Relaxed surfaces of Na2HgF4 (I41/amd)

Miller indices refer to the conventional cell with roughly a = 7.2 Å, c = 7.8 Å. A slab's termination, or an adsorbate's site, needn't be the most stable one. Unless it was free, the lattice is the bulk crystal's, which may come from another functional.

A (312) slab (48 F, 12 Hg and 24 Na atoms), relaxed in r2SCAN with the first 32 atoms held:
84
Lattice="6.2492 0 0 2.4605 15.6089 0 0 0 26.3672" pbc="T T F"
F 3.26 13.733 11.17
F 5.166 4.841 11.348
Na 4.213 9.287 11.259
Na 7.338 9.287 11.259
F 6.397 13.012 11.781
F 5.471 0.268 11.916
F 5.797 7.863 12.094
Hg 4.545 2.298 12.221
Na 0.947 4.249 12.221
Hg 3.598 6.2 12.221
Na 2.177 12.053 12.221
F 2.346 0.635 12.349
F 2.673 8.229 12.527
F 4.207 11.094 12.662
F 2.977 3.656 13.095
Na 3.266 14.819 13.184
Na 6.391 14.819 13.184
F 7.344 10.374 13.272
F 6.114 2.936 13.705
F 1.399 5.8 13.841
F 7.975 13.395 14.018
Na 1.894 1.977 14.146
Hg 6.723 7.83 14.146
Na 3.125 9.781 14.146
Hg 5.776 11.732 14.146
F 4.524 6.167 14.273
F 4.85 13.762 14.451
F 3.924 1.018 14.587
F 5.154 9.189 15.019
Na 2.983 4.743 15.108
Na 6.108 4.743 15.108
F 0.812 0.297 15.197
F 3.185 9.331 7.527
Na 3.957 14.687 7.829
F 2.031 1.311 8.128
F 3.497 4.899 8.087
Hg 2.064 10.892 8.234
F 3.842 12.526 8.218
Na 5.205 8.943 8.383
F 6.774 5.209 8.529
Hg 2.418 6.643 8.59
F 7.053 12.443 8.612
Na 4.077 0.876 8.731
Na 1.946 3.469 8.939
F 8.452 15.51 8.853
F 7.238 8.174 9.081
Na 5.121 3.996 9.318
F 5.436 14.734 9.547
F 4.222 7.521 9.771
F 5.711 10.313 10.01
F 3.667 2.487 10.133
Hg 4.842 12.369 10.248
Na 7.524 14.059 10.173
Na 6.173 6.534 10.306
Hg 1.324 0.641 10.363
F 0.437 2.724 10.48
F 2.66 10.695 10.478
F 1.968 5.655 10.817
F 2.104 8.374 15.55
F 1.412 3.335 15.889
F 3.634 11.306 15.886
Hg 2.747 13.389 16.004
Hg 5.479 1.661 16.12
Na 4.148 7.495 16.061
F 6.654 11.543 16.234
Na 5.258 15.579 16.194
F 4.61 3.717 16.357
F 6.099 6.508 16.596
F 7.346 14.905 16.82
Na 5.2 10.035 17.049
F 3.083 5.856 17.287
Na 2.125 10.561 17.427
F 4.329 14.129 17.514
Na 6.244 13.154 17.637
F 3.268 1.586 17.755
Hg 1.654 7.387 17.778
F 3.547 8.821 17.838
Na 5.116 5.086 17.984
F 6.479 1.504 18.149
Hg 2.008 3.137 18.132
F 2.041 12.718 18.239
F 6.823 9.13 18.279
Na 2.576 14.951 18.539
F 0.886 4.699 18.84

A (101) slab (64 F, 16 Hg and 32 Na atoms), relaxed in r2SCAN:
112
Lattice="7.1338 0 0 0 10.2625 0 0 0 35.3335" pbc="T T F"
Na 0.781 3.16 8.03
F 1.816 8.977 8.253
F 5.761 3.836 8.433
Na 6.824 9.485 8.437
Na 3.715 4.676 8.72
F 0.207 1.31 8.911
F 2.913 2.518 8.894
F 1.51 4.964 8.984
F 6.595 7.351 9.059
F 4.739 10.098 9.08
Hg 5.22 2.031 9.592
Hg 1.768 7.33 9.615
Na 2.34 0.348 9.713
F 3.968 6.547 9.864
Na 6.219 5.448 10.105
Hg 5.212 8.485 10.752
Hg 1.882 3.567 10.939
F 4.102 3.998 10.943
F 0.244 9.191 10.889
F 3.053 8.874 11.243
F 6.847 3.674 11.366
F 1.51 6.123 11.498
F 5.089 1.099 11.563
F 2.031 1.492 11.774
F 5.827 6.702 12.092
Na 3.703 5.862 12.22
Na 0.016 0.605 12.327
Na 5.024 2.964 12.733
Na 1.287 8.063 12.655
Na 3.522 0.089 12.874
Na 0.08 5.162 13.129
F 2.176 4.199 13.326
F 5.575 9.355 13.318
F 3.193 7.301 13.914
F 1.504 9.971 13.882
F 6.757 2.139 14.015
F 5.106 4.835 13.951
F 3.967 1.777 14.371
F 0.501 6.916 14.517
Hg 5.39 7.481 14.521
Hg 1.799 2.314 14.551
Na 5.723 0.43 15.135
Na 2.402 5.576 15.156
Hg 5.402 3.67 15.849
Hg 1.801 8.781 15.787
F 0.498 4.219 15.857
F 3.981 9.335 15.956
F 6.736 9.005 16.298
F 3.206 3.856 16.391
F 5.115 6.309 16.423
F 1.537 1.187 16.475
F 5.62 1.757 16.987
F 2.173 6.9 17.03
Na 0.086 5.966 17.264
Na 3.579 0.788 17.388
Na 1.413 3.103 17.671
Na 4.98 8.193 17.662
Na 0.012 0.246 17.946
Na 3.653 5.331 18.069
F 5.74 4.397 18.304
F 2.053 9.54 18.347
F 1.548 4.987 18.91
F 6.773 7.441 18.943
F 5.103 10.11 18.859
F 3.169 2.292 19.035
F 0.414 1.962 19.377
Hg 5.368 2.516 19.546
F 4.065 7.078 19.476
Hg 1.835 7.626 19.485
Na 2.156 0.604 20.198
Na 5.969 5.721 20.177
Hg 1.823 3.815 20.812
F 4.068 4.381 20.816
Hg 5.366 8.983 20.782
F 0.4 9.52 20.962
F 3.19 9.158 21.319
F 6.76 3.996 21.419
F 1.539 6.462 21.382
F 5.071 1.326 21.451
F 2.009 1.942 22.015
F 5.743 7.097 22.007
Na 3.647 6.135 22.204
Na 7.089 0.946 22.46
Na 1.457 8.333 22.6
Na 4.854 3.234 22.678
Na 3.583 0.43 23.006
Na 0.137 5.435 23.113
F 2.26 4.595 23.241
F 5.598 9.805 23.56
F 5.077 5.174 23.835
F 1.522 10.198 23.771
F 3.28 7.623 23.968
F 6.62 2.422 24.091
F 3.811 2.106 24.445
F 0.535 7.299 24.391
Hg 5.449 7.73 24.394
Hg 1.646 2.812 24.581
Na 2.652 5.849 25.229
F 0.401 4.749 25.469
Na 5.907 0.686 25.62
Hg 5.334 3.966 25.719
Hg 1.653 9.265 25.741
F 1.172 1.198 26.254
F 3.028 3.946 26.274
F 5.077 6.333 26.349
F 6.479 8.779 26.439
F 3.774 9.987 26.423
Na 0.148 6.621 26.613
Na 3.257 1.812 26.896
F 2.194 7.461 26.901
F 5.383 2.32 27.08
Na 4.348 8.137 27.303

A (211) slab (64 F, 16 Hg and 32 Na atoms), relaxed in r2SCAN with the first 42 atoms held:
112
Lattice="10.2625 0 0 -0.3448 12.4937 0 0 0 26.533" pbc="T T F"
F 9.122 1.695 11.25
F 8.95 7.942 11.25
Hg 0.404 5.789 11.436
Hg 0.232 12.036 11.436
Na 7.611 0.068 11.802
Na 2.393 3.192 11.802
Na 7.525 3.192 11.802
Na 7.438 6.315 11.802
Na 2.221 9.439 11.802
Na 7.352 9.439 11.802
Hg 4.382 0.595 12.168
Hg 4.21 6.842 12.168
F 5.927 4.689 12.355
F 5.755 10.936 12.355
F 1.704 1.142 12.549
F 1.531 7.389 12.549
F 6.292 1.573 12.849
F 6.12 7.82 12.849
F 0.796 4.231 13.014
F 0.623 10.478 13.014
Na 10.09 2.174 13.267
Na 9.918 8.42 13.267
F 9.122 0.116 13.519
F 8.95 6.363 13.519
F 3.626 2.774 13.684
F 3.453 9.021 13.684
F 8.214 3.205 13.984
F 8.042 9.452 13.984
F 3.818 5.905 14.178
F 3.646 12.152 14.178
Hg 5.536 3.752 14.365
Hg 5.363 9.999 14.365
Na 2.393 1.155 14.731
Na 7.525 1.155 14.731
Na 2.307 4.279 14.731
Na 2.221 7.402 14.731
Na 7.352 7.402 14.731
Na 2.135 10.525 14.731
Hg 9.341 4.805 15.097
Hg 9.169 11.052 15.097
F 0.796 2.652 15.283
F 0.623 8.899 15.283
Na 9.53 12.479 7.561
F 9.228 3.932 7.717
F 8.936 10.45 7.794
F 3.956 0.591 7.968
F 3.737 6.822 8.003
F 7.742 7.475 8.143
F 8.004 0.947 8.179
F 4.064 3.572 8.368
F 3.932 9.817 8.395
Hg 5.634 1.735 8.628
Hg 5.469 7.927 8.612
Na 7.784 5.332 8.744
Na 2.433 5.167 8.786
Na 2.412 11.403 8.833
Na 2.577 2.042 8.949
Na 2.381 8.271 8.922
Na 7.222 11.386 8.9
F 0.996 0.443 9.193
Hg 9.275 8.77 9.189
Hg 9.37 2.667 9.343
F 0.747 6.801 9.41
F 6.85 3.254 9.591
F 6.613 9.467 9.723
F 0.987 9.806 9.762
F 1.228 3.533 9.877
F 6.04 6.216 10.063
F 5.698 12.486 10.15
Na 4.951 4.308 10.297
Na 4.73 10.465 10.403
F 4.029 2.194 10.687
F 3.81 8.422 10.682
F 8.768 4.8 10.781
F 8.616 11.118 10.766
F 3.039 5.276 11.033
F 2.802 11.508 11.063
F 6.707 5.317 15.5
F 6.598 11.579 15.47
F 0.977 5.793 15.752
F 5.716 8.4 15.846
F 0.785 11.969 15.767
F 5.936 2.172 15.851
Na 5.015 0.129 16.13
Na 4.794 6.286 16.236
F 3.702 10.601 16.383
F 3.705 4.378 16.47
F 8.517 7.061 16.656
F 8.758 0.788 16.771
F 3.132 1.127 16.81
F 2.895 7.339 16.942
F 8.998 3.793 17.123
Hg 0.375 7.927 17.19
Hg 0.471 1.824 17.344
F 8.75 10.151 17.34
Na 7.365 2.323 17.611
Na 7.169 8.552 17.584
Na 2.178 11.701 17.633
Na 7.312 5.426 17.748
Na 6.988 11.685 17.7
Na 1.961 5.261 17.789
Hg 4.277 2.666 17.921
Hg 4.112 8.859 17.905
F 5.813 0.777 18.139
F 5.682 7.022 18.165
F 2.003 3.119 18.39
F 1.741 9.646 18.354
F 6.008 3.772 18.53
F 5.79 10.003 18.565
F 0.81 0.144 18.739
F 0.518 6.662 18.816
Na -0.129 10.609 18.972

A (001) slab (24 F, 6 Hg and 12 Na atoms), relaxed in r2SCAN with the first 16 atoms held:
42
Lattice="7.1338 0 0 0 7.1338 0 0 0 25.8864" pbc="T T F"
F 3.567 3.968 11.099
F 3.567 6.733 11.099
Na 1.783 5.35 11.476
Na 5.35 5.35 11.476
F 0 3.968 11.854
F 0 6.733 11.854
Hg 0 1.783 12.399
F 2.184 1.783 12.943
F 4.949 1.783 12.943
Na 3.567 0 13.321
Na 3.567 3.567 13.321
F 2.184 5.35 13.698
F 4.949 5.35 13.698
Hg 0 5.35 14.243
F 0 0.401 14.788
F 0 3.166 14.788
F 0 1.333 7.512
Na 2.005 1.793 7.729
Na 5.129 1.793 7.729
F 3.567 3.291 7.951
F 3.567 0.346 8.146
Hg 3.567 5.349 8.854
F 1.406 5.321 9.272
F 5.728 5.321 9.272
Na 0 0.034 9.388
Na 0 3.562 9.577
F 1.431 1.833 9.984
F 5.703 1.833 9.984
Hg 3.567 1.776 10.59
Na 1.742 1.805 15.111
Na 5.392 1.805 15.111
F 3.567 0.442 15.452
F 3.567 3.145 15.628
Hg 3.567 5.371 16.255
F 1.376 5.32 16.57
F 5.758 5.32 16.57
Na 0 3.604 17.055
Na 0 7.077 17.08
F 1.44 1.82 17.389
F 5.694 1.82 17.389
Hg 3.567 1.54 17.598
F 3.567 6.589 18.271

A (213) slab (48 F, 12 Hg and 24 Na atoms), relaxed in r2SCAN with the first 32 atoms held:
84
Lattice="6.2492 0 0 -2.1774 15.4232 0 0 0 26.9949" pbc="T T F"
F 0.658 14.304 11.305
Hg 4.404 0.487 11.471
F 1.301 7.266 11.794
F 4.426 6.71 11.904
Na 4.877 4.487 12.201
F 3.783 9.911 12.17
Na 0.664 12.198 12.201
Na 3.789 12.198 12.201
F 3.795 14.486 12.232
F 5.329 2.264 12.498
F 2.205 1.707 12.608
Hg -0.898 8.486 12.931
F 0.67 10.093 13.096
Na -0.425 14.96 13.175
F 0.658 4.405 13.253
Hg 2.226 6.011 13.418
F -0.876 12.79 13.742
F 2.248 12.234 13.851
F 3.783 0.012 14.118
Na 0.664 2.299 14.149
Na 3.789 2.299 14.149
Na 2.7 10.011 14.149
F 3.795 4.587 14.18
F 3.152 7.788 14.446
F 0.027 7.232 14.555
Hg 3.174 14.01 14.879
F 0.67 0.194 15.044
Na -0.425 5.062 15.122
F 4.73 9.929 15.201
Hg 0.049 11.536 15.366
F 5.373 2.892 15.69
F 2.248 2.335 15.799
F 5.503 2.592 7.714
F 2.056 3.528 7.741
Hg 0.311 4.706 7.933
Na 1.331 1.482 8.252
Na 1.017 8.931 8.321
F 0.14 11.036 8.277
F 0.125 14.803 8.333
Na 4.471 0.7 8.386
F 4.75 5.764 8.451
F 1.243 6.731 8.583
Hg 1.1 12.891 9.045
F 2.92 14.119 9.009
Na 3.926 3.686 9.059
F 3.002 8.94 9.33
Hg 4.452 10.443 9.738
F 3.13 1.714 9.838
F 0.025 1.133 10.008
Na 2.951 6.644 10.065
F -0.194 8.897 10.181
Na -1.381 14.476 10.158
F -0.219 4.317 10.303
Na -0.225 6.654 10.296
F -0.947 12.254 10.521
F 2.213 11.548 10.56
F 2.89 4.537 10.866
Hg 1.254 2.928 11.125
Na 1.765 9.384 11.287
F 1.618 10.047 16
Na 2.664 0.121 16.14
F 1.574 5.509 16.114
Na 1.679 7.732 16.122
Na 4.729 7.81 16.318
F 0.972 13.348 16.295
F 4.062 12.843 16.581
F 4.694 5.624 16.941
Hg 3.171 4.009 16.978
F 4.663 0.099 17.183
Na 3.768 10.63 17.158
Hg 0.001 1.768 17.41
F 3.134 8.509 17.635
F -0.426 11.128 17.785
F 0.228 7.815 17.897
F 1.445 0.27 18.006
Na 0.305 5.506 18.105
Na 2.434 13.396 18.071
Na -0.495 13.375 18.183
F 1.281 3.548 18.267
Hg 1.2 9.639 18.438
F 4.384 2.74 18.45
F 2.452 11.262 18.843
Na 3.353 0.811 19.038
F 1.054 14.151 19.479

A (213) slab (48 F, 12 Hg and 24 Na atoms), relaxed in r2SCAN with the first 31 atoms held:
84
Lattice="6.2492 0 0 -2.1774 15.4232 0 0 0 26.4279" pbc="T T F"
Hg 1.279 2.962 11.062
F 2.848 4.569 11.227
Na 1.753 9.436 11.305
F 0.658 14.304 11.384
Hg 4.404 0.487 11.549
F 1.301 7.266 11.872
F 4.426 6.71 11.982
F 3.783 9.911 12.248
Na 4.877 4.487 12.279
Na 0.664 12.198 12.279
Na 3.789 12.198 12.279
F 3.795 14.486 12.31
F 5.329 2.264 12.577
F 2.205 1.707 12.686
Hg -0.898 8.486 13.01
F 0.67 10.093 13.175
F 0.658 4.405 13.332
Na -0.425 14.96 13.253
Hg 2.226 6.011 13.497
F -0.876 12.79 13.82
F 2.248 12.234 13.93
F 3.783 0.012 14.196
Na 0.664 2.299 14.227
Na 3.789 2.299 14.227
Na 2.7 10.011 14.227
F 3.795 4.587 14.258
F 3.152 7.788 14.524
F 0.027 7.232 14.634
Hg 3.174 14.01 14.957
F 0.67 0.194 15.122
Na -0.425 5.062 15.201
F 5.246 3.119 7.465
Na -1.764 12.803 7.731
Hg 0.168 4.807 7.993
F -0.18 11.279 8.036
F 2.864 11.339 8.04
Na 1.292 9.556 8.242
F -0.162 14.3 8.302
Na 5.325 1.124 8.391
Na 2.12 1.082 8.517
F 1.821 3.227 8.511
F 1.202 6.537 8.553
F 3.086 14.306 8.673
F 4.491 5.956 8.773
Hg 1.31 12.813 9.08
Na 3.825 3.888 9.26
F 2.929 8.798 9.508
Hg 4.403 10.351 9.7
F 3.749 1.643 9.76
F 0.506 1.065 9.993
F -0.035 9.054 9.995
Na 2.878 6.647 10.207
F -0.337 4.298 10.334
Na -0.294 6.805 10.302
Na -1.372 14.376 10.347
F -0.988 12.209 10.54
F 2.176 11.64 10.729
F 4.761 9.862 15.269
Hg 0.019 11.543 15.462
F 5.386 2.813 15.707
F 2.277 2.364 15.799
F 1.478 9.998 16.067
Na 1.635 7.679 16.239
F 0.523 13.572 16.236
F 1.466 5.478 16.313
Na 4.689 7.795 16.312
Na 2.952 0.333 16.387
F 3.6 12.415 16.513
F 4.655 5.696 16.944
Hg 3.197 4.04 17.038
F 2.832 15.009 17.225
Hg 0.099 1.748 17.498
Na 4.045 10.501 17.483
Na -1.311 13.75 17.601
F 3.126 8.523 17.701
Na 1.841 12.991 17.877
F 0.075 8.052 17.956
F -0.252 11.576 17.952
F 1.545 0.299 18.094
Na 0.083 5.059 18.218
F 4.928 3.22 18.363
F 1.538 3.452 18.396
Hg 1.211 9.684 18.515
F 2.491 11.219 19.058

A (314) slab (64 F, 16 Hg and 32 Na atoms), relaxed in r2SCAN with the first 40 atoms held:
112
Lattice="6.2492 0 0 1.8943 21.0378 0 0 0 26.3463" pbc="T T F"
Hg 1.279 3.738 11.388
F 2.848 5.353 11.404
F 3.152 18.54 11.533
F 3.795 15.328 11.564
Na 3.789 13.048 11.745
Na 6.913 13.048 11.745
F 6.276 17.996 11.694
F 1.301 8.099 11.797
F 3.783 10.767 11.926
F 4.426 7.555 11.957
Hg 4.404 1.319 12.102
F 4.73 20.742 12.087
Na 4.877 5.369 12.459
Na 5.825 15.888 12.459
Hg 5.351 9.419 12.816
F 6.919 11.034 12.832
F 5.329 3.183 12.961
F 7.866 21.009 12.992
F 2.205 2.639 13.122
F 5.373 13.78 13.225
Na 4.736 18.728 13.173
Na 7.86 18.728 13.173
F 2.248 13.236 13.385
F 1.605 16.448 13.354
F 0.658 5.385 13.514
Hg 2.226 7 13.53
Na 1.753 0.531 13.887
Na 2.7 11.05 13.887
Hg 3.174 15.1 14.244
F 4.742 16.715 14.26
F 3.795 5.652 14.42
F 3.152 8.864 14.389
F 6.276 8.32 14.55
Na 0.664 3.371 14.601
Na 3.789 3.371 14.601
F 3.195 19.461 14.653
F 3.783 1.091 14.782
F 6.32 18.917 14.813
F 4.73 11.066 14.942
Hg 6.298 12.681 14.958
F 0.361 0.943 7.476
F 5.916 14.538 7.59
F 5.04 3.765 7.818
Na 6.889 16.458 7.898
F 6.258 11.336 7.96
Hg 6.369 5.344 8.141
Na 0.937 9.341 8.151
Na 2.196 19.992 8.167
F 1.166 7.175 8.58
Hg 7.293 13.36 8.682
F 2.456 15.183 8.655
Na 1.91 1.74 8.769
Na 5.203 1.753 8.845
F 4.491 6.634 8.846
F 1.775 3.99 8.906
F 5.01 17.187 8.895
F 7.778 18.073 8.988
F 2.883 9.56 9.203
F 4.058 20.546 9.165
Hg 4.465 10.975 9.359
Na 4.595 15.083 9.377
Na 3.815 4.52 9.527
Hg 5.502 19.087 9.916
F 7.034 20.735 9.882
F 6.071 9.554 10.121
F 5.24 12.874 10.112
Na 2.886 7.338 10.162
F 2.208 12.278 10.178
F 3.569 2.374 10.284
Na 5.963 7.349 10.375
F 0.411 1.865 10.579
F 5.906 5.099 10.581
F 6.823 15.057 10.641
Hg 2.182 16.703 10.698
Na 2.759 20.738 11.009
Na 1.764 10.167 11.08
Na 5.831 6.262 15.268
Na 6.734 16.701 15.311
Hg 7.308 20.727 15.599
F 0.659 1.322 15.72
F 1.66 11.318 15.753
F 7.218 14.556 15.77
Na 1.63 9.058 15.984
F 5.394 4.219 16.102
F 4.072 14.11 16.072
F 1.549 6.845 16.242
Na 4.691 9.086 16.2
F 2.264 3.531 16.254
F 2.486 16.854 16.386
Hg 4.129 18.513 16.417
Na 3.764 11.956 16.816
Hg 3.173 5.373 16.941
Na 2.723 1.216 17.035
F 4.689 6.86 17.166
F 5.508 17.065 17.185
F 5.682 20.251 17.3
F 2.268 19.61 17.445
F 3.096 9.841 17.503
F 5.806 12.484 17.45
Na 2.449 14.797 17.483
Na 5.761 14.763 17.595
Hg 6.48 3.196 17.805
F 6.433 9.253 17.767
F 4.607 2.028 17.992
Na 7.443 17.685 18.053
Na 6.664 7.076 18.184
Hg 1.207 11.109 18.185
F 1.329 5.072 18.432
F 2.491 12.739 18.479
Na 5.601 0.168 18.591
F 1.169 1.458 18.685
F 7.309 15.695 18.809

A (112) slab (32 F, 8 Hg and 16 Na atoms), relaxed in r2SCAN with the first 22 atoms held:
56
Lattice="6.2492 0 0 0 10.0887 0 0 0 26.7303" pbc="T T F"
F 5.96 2.806 11.542
F 2.836 7.283 11.542
Hg 1.279 1.261 12.014
Na 2.842 5.044 12.014
Na 5.966 5.044 12.014
Hg 4.404 8.828 12.014
F 2.848 2.806 12.486
F 5.972 7.283 12.486
F 5.329 0.284 13.365
F 2.205 9.805 13.365
Na 4.877 2.522 13.503
Na 1.753 7.567 13.503
F 4.426 4.761 13.64
F 1.301 5.328 13.64
F 0.658 2.239 14.519
F 3.783 7.85 14.519
Na 0.664 0 14.991
Na 3.789 0 14.991
Hg 2.226 3.783 14.991
Hg 5.351 6.305 14.991
F 3.795 2.239 15.464
F 0.67 7.85 15.464
F 3.268 0.642 7.425
Na 3.388 2.828 7.612
F 5.09 4.965 7.741
Na 0.458 6.488 7.658
F 2.009 4.782 7.758
F 2.033 7.785 8.587
F 5.233 2.111 8.722
Na 4.825 9.958 8.765
Na 1.904 0.075 8.946
Hg 3.511 6.191 8.973
F 5.288 7.705 8.986
Hg 0.337 3.75 9.14
F 2.023 2.286 9.566
F 4.342 4.714 10.433
F 1.182 5.41 10.385
Na 0.825 7.651 10.491
F 3.46 0.162 10.617
Na 3.994 2.389 10.566
F 0.3 9.848 10.569
F 5.88 4.455 16.199
F 2.591 5.57 16.291
F 5.42 0.255 16.573
F 2.178 9.981 16.647
Na 6.189 2.365 16.703
Na 2.827 7.735 16.775
F 4.88 6.664 17.427
Na 4.038 4.554 17.539
F 1.942 3.153 17.56
Na 0.885 5.363 17.706
Hg 3.367 1.294 17.814
Hg 5.99 8.649 17.944
F 1.342 7.409 18.43
F 4.813 2.727 18.458
F 4.08 9.365 18.679

A (103) slab (80 F, 20 Hg and 40 Na atoms), relaxed in r2SCAN with the first 46 atoms held:
140
Lattice="11.8674 0 0 -4.2883 13.6078 0 0 0 26.4447" pbc="T T F"
F 11.28 0.235 11.122
F 10.449 2.872 11.122
F 9.136 7.039 11.122
F 8.305 9.676 11.122
Hg 1.545 6.097 11.188
Hg -0.599 12.901 11.188
F 4.991 3.443 11.705
F 2.847 10.247 11.705
Na 9.374 1.084 12.06
Na 7.229 7.888 12.06
F -0.255 5.529 12.415
F -2.4 12.333 12.415
Hg 3.19 2.875 12.932
Hg 1.046 9.679 12.932
F 7.467 1.933 12.998
F 6.154 6.1 12.998
F 5.323 8.737 12.998
F 4.01 12.904 12.998
F 1.051 2.201 13.129
F -1.093 9.005 13.129
Na 0.224 0.07 13.222
Na 6.157 0.07 13.222
Na -0.848 3.472 13.222
Na -1.921 6.874 13.222
Na 4.013 6.874 13.222
Na -2.993 10.276 13.222
F 9.119 4.744 13.316
F 6.975 11.548 13.316
F 4.016 0.845 13.447
F 2.703 5.012 13.447
F 1.872 7.649 13.447
F 0.559 11.816 13.447
Hg 6.98 4.07 13.513
Hg 4.836 10.873 13.513
F 10.426 1.416 14.03
F 8.282 8.22 14.03
Na 0.797 5.861 14.385
Na -1.347 12.665 14.385
F 5.18 3.502 14.74
F 3.035 10.306 14.74
Hg 8.625 0.848 15.257
F -0.278 4.073 15.323
F -1.109 6.71 15.323
Hg 6.481 7.652 15.257
F -2.422 10.876 15.323
F -3.253 13.513 15.323
Na 7.754 11.806 7.434
F 2.857 2.781 7.817
F 0.697 9.561 7.819
F 6.971 9.966 8.172
F 6.046 12.849 8.165
F 9.137 3.196 8.426
Na 1.235 4.093 8.425
Na 7.159 4.132 8.362
F 8.275 6.022 8.421
F 2.015 6.259 8.422
Na 0.124 7.554 8.418
Na 2.351 0.814 8.503
Na -0.842 10.886 8.505
Na 4.95 10.912 8.478
Hg 6.288 0.116 8.645
Hg 4.113 6.902 8.627
F -0.154 13.033 8.599
F 0.382 1.895 8.717
F -1.831 8.867 8.708
F 5.98 2.185 8.763
F 5.115 5.042 8.772
F 3.824 9 8.801
F 2.898 11.83 8.793
Hg 10.156 1.353 8.992
Hg 8.005 8.112 8.974
F -2.76 12.222 9.052
F -0.352 5.502 9.408
Na 3.978 3.156 9.581
Na 1.821 9.892 9.584
F 8.296 0.702 10.114
F 6.124 7.58 10.112
Hg 9.613 4.895 10.291
F 2.107 4 10.643
F 2.896 1.295 10.681
F 7.514 4.242 10.716
F 0.788 8.146 10.678
F -0.114 10.792 10.703
F 5.378 11.044 10.725
Hg 7.537 11.728 10.657
Na 0.761 2.179 10.904
Na 6.717 2.18 10.932
Na 5.673 5.472 10.928
Na -1.361 8.852 10.883
Na 4.53 8.957 10.947
F 3.727 6.781 11.041
Na 3.492 12.264 10.952
F 1.587 13.594 11.049
F 6.443 0.164 15.404
F 4.295 6.959 15.396
Na 4.498 1.473 15.516
Na 3.453 4.764 15.513
Na 9.409 4.766 15.541
Na 2.39 8.288 15.492
Na 1.353 11.596 15.498
Na 7.243 11.701 15.562
F 2.656 2.703 15.728
F 0.504 9.509 15.72
F 5.996 9.761 15.742
F 8.063 2.945 15.801
F 7.275 5.65 15.764
Hg -1.655 8.825 15.787
F 5.094 12.407 15.767
Hg 0.557 2.049 16.154
F 1.874 6.243 16.33
F -0.242 12.972 16.333
Na 6.192 3.789 16.863
Na 4.062 10.66 16.861
F 10.522 1.443 17.037
F 8.642 8.331 17.392
Hg 0.015 5.591 17.453
Hg -2.123 12.441 17.471
F 2.058 11.552 17.644
F 5.055 1.902 17.672
F 4.191 4.76 17.681
F 9.788 5.049 17.727
F 2.984 8.723 17.651
F 7.714 11.685 17.737
Hg 6.057 0.043 17.817
Hg 3.882 6.829 17.8
F 6.036 7.52 17.846
Na 7.82 6.131 17.941
Na 6.724 9.667 17.94
F 8.156 0.686 18.022
F 1.895 0.923 18.024
Na 8.935 2.851 18.019
F 1.033 3.749 18.019
Na 0.932 9.641 17.966
Na 5.758 12.999 18.027
Na 3.012 2.813 18.083
F -0.164 7.703 18.279
F -1.089 10.587 18.273
F 7.313 4.164 18.627
F 5.185 10.991 18.626
Na -1.872 8.746 19.011

A (103) slab (40 F, 10 Hg and 20 Na atoms), relaxed in r2SCAN with the first 21 atoms held:
70
Lattice="7.1338 0 0 3.5669 11.3186 0 0 0 26.0897" pbc="T T F"
F 1.783 5.549 10.991
F 7.535 10.829 11.122
F 10.3 10.829 11.122
Hg 1.783 3.306 11.188
F 5.35 5.795 11.705
Na 8.917 9.266 12.06
F 1.783 1.418 12.415
Hg 5.35 3.907 12.932
F 3.166 7.703 12.998
F 7.535 7.703 12.998
F 5.35 1.664 13.129
Na 3.567 0.234 13.222
Na 7.134 0.234 13.222
Na 8.917 5.894 13.222
F 5.35 10.123 13.316
F 3.166 4.085 13.447
F 7.535 4.085 13.447
Hg 5.35 7.88 13.513
F 8.917 10.369 14.03
Na 1.783 2.522 14.385
F 5.35 5.993 14.74
Na 5.35 10.771 7.422
F 5.35 3.449 7.817
F 3.758 9.442 7.892
F 6.943 9.442 7.892
Na 5.35 7.903 8.367
Na 3.611 2.366 8.473
Na 7.089 2.366 8.473
F 1.783 3.684 8.498
Hg 8.917 5.938 8.611
F 5.35 0.794 8.681
F 3.849 6.259 8.784
F 6.851 6.259 8.784
Hg 8.917 9.983 8.906
F 1.783 0.906 8.992
Na 5.35 4.646 9.599
F 8.917 8.127 10.075
F 3.921 3.087 10.605
F 6.78 3.087 10.605
F 5.35 8.449 10.555
Hg 5.35 10.713 10.796
Na 5.35 1.351 10.915
Na 3.63 7.019 10.956
Na 7.071 7.019 10.956
F 0.391 0.966 15.28
F 3.176 0.966 15.28
F 8.917 6.269 15.396
Na 3.614 4.78 15.524
Na 7.087 4.78 15.524
Hg 8.917 8.612 15.469
F 5.35 3.38 15.599
Na 5.35 10.456 15.6
F 3.98 8.621 15.748
F 6.721 8.621 15.748
Hg 5.35 1.176 16.123
F 1.783 3.728 16.276
Na 5.35 7.095 16.896
F 8.917 10.515 17.096
Hg 1.783 1.743 17.468
F 3.865 5.438 17.668
F 6.836 5.438 17.668
F 5.35 10.87 17.749
Hg 8.917 5.787 17.802
F 3.87 2.127 17.913
F 6.831 2.127 17.913
F 8.917 8.014 17.989
Na 5.35 3.752 18.056
Na 3.624 9.431 18.112
Na 7.077 9.431 18.112
F 5.35 8.256 18.657

A (001) slab (24 F, 6 Hg and 12 Na atoms), relaxed in r2SCAN+rVV10:
42
Lattice="7.1091 0 0 0 7.1091 0 0 0 25.7505" pbc="T T F"
Na 1.094 5.332 7.1
F 6.896 3.849 7.784
F 6.896 6.815 7.784
Hg 0.004 1.777 8.503
F 2.203 1.777 8.821
F 4.928 1.777 8.921
F 2.143 5.332 8.985
Na 3.616 3.563 9.171
Na 3.616 7.101 9.171
F 4.849 5.332 9.795
Hg 7.091 5.332 9.928
F 0.101 0.367 10.662
F 0.101 3.187 10.662
Na 1.873 1.777 11.063
Na 5.39 1.777 11.069
F 3.61 0.404 11.408
F 3.61 3.15 11.408
Hg 3.709 5.332 12.016
F 1.523 5.332 12.447
F 5.886 5.332 12.535
Na 0.155 0 12.875
Na 0.155 3.555 12.875
F 5.886 1.777 13.215
F 1.523 1.777 13.304
Hg 3.709 1.777 13.734
F 3.61 3.959 14.343
F 3.61 6.705 14.343
Na 1.873 5.332 14.687
Na 5.39 5.332 14.681
F 0.101 3.922 15.088
F 0.101 6.742 15.088
Hg 7.091 1.777 15.822
F 4.849 1.777 15.955
Na 3.616 0.008 16.58
Na 3.616 3.546 16.58
F 2.143 1.777 16.765
F 4.928 5.332 16.83
F 2.203 5.332 16.929
Hg 0.004 5.332 17.248
F 6.896 0.294 17.966
F 6.896 3.261 17.966
Na 1.094 1.777 18.65
